Relaxed surfaces of CoVO4 (P2/c)

Miller indices refer to the conventional cell with roughly a = 4.4 Å, b = 5.4 Å, c = 4.7 Å, beta = 90.5°. A slab's termination, or an adsorbate's site, needn't be the most stable one. Unless it was free, the lattice is the bulk crystal's, which may come from another functional.

A (11-1) slab with H added as an adsorbate (Co6HO24V6, net moment 7 μB), relaxed in r2SCAN+U with the first 12 atoms held:
37
Lattice="6.4005 0 0 -2.8831 6.2141 0 0 0 22.2989" pbc="T T F"
O -0.527 4.491 6.039
O 3.953 2.629 6.235
O 1.929 4.318 6.299
Co 2.164 2.475 6.736
O 2.314 0.625 6.842
O 0.32 2.134 6.796
V -1.217 3.358 7.089
V 0.878 5.404 7.066
Co 0.522 0.347 7.355
O 5.034 0.354 7.669
O -2.208 4.792 7.901
O 0.45 4.623 8.451
O 2.362 2.896 8.772
O 4.919 2.76 8.918
O 0.582 1.042 9.282
Co 5.114 0.947 9.491
O 3.285 0.648 9.802
V 3.864 4.09 9.781
V 1.872 1.861 10.041
O 2.465 5.353 10.022
Co 0.639 5.037 10.306
O -1.23 4.936 10.537
O 0.828 3.223 10.899
O 3.369 3.124 11.065
O 5.255 1.433 11.348
O 1.538 1.165 11.885
O 0.765 5.599 12.112
Co -1.115 5.615 12.42
V 4.821 0.633 12.724
V 0.538 2.644 12.716
O -0.96 3.847 12.991
Co 3.561 3.411 13.134
O 3.423 5.38 13.165
O 3.733 1.552 13.566
O 1.729 3.333 13.611
O -0.175 1.493 13.78
H 3.605 5.678 14.069

A (11-1) slab with H added as an adsorbate (Co6HO24V6, net moment 11 μB), relaxed in r2SCAN+U with the first 12 atoms held:
37
Lattice="6.4005 0 0 -2.8831 6.2141 0 0 0 22.2989" pbc="T T F"
O -0.527 4.491 6.039
O 3.953 2.629 6.235
O 1.929 4.318 6.299
Co 2.164 2.475 6.736
O 2.314 0.625 6.842
O 0.32 2.134 6.796
V -1.217 3.358 7.089
V 0.878 5.404 7.066
Co 0.522 0.347 7.355
O 5.034 0.354 7.669
O -2.208 4.792 7.901
O 0.45 4.623 8.451
O 2.379 2.947 8.799
O 4.947 2.764 8.95
O 0.618 1.06 9.293
Co 5.128 1.01 9.553
O 3.252 0.7 9.83
V 3.83 4.141 9.787
V 1.902 1.87 10.075
O 2.453 5.404 10.052
Co 0.603 5.096 10.322
O -1.265 4.961 10.526
O 0.789 3.323 10.888
O 3.376 3.125 11.073
O 5.342 1.385 11.559
O 1.507 1.322 11.885
O 0.71 5.668 12.143
Co -1.266 5.692 12.475
V 0.481 2.752 12.608
V 4.85 0.484 12.843
O -0.984 3.68 13.022
Co 3.495 3.397 13.129
O 3.32 5.254 13.057
O 1.681 3.416 13.557
O 3.857 1.603 13.722
O 0.012 1.349 13.93
H -0.34 1.798 14.706
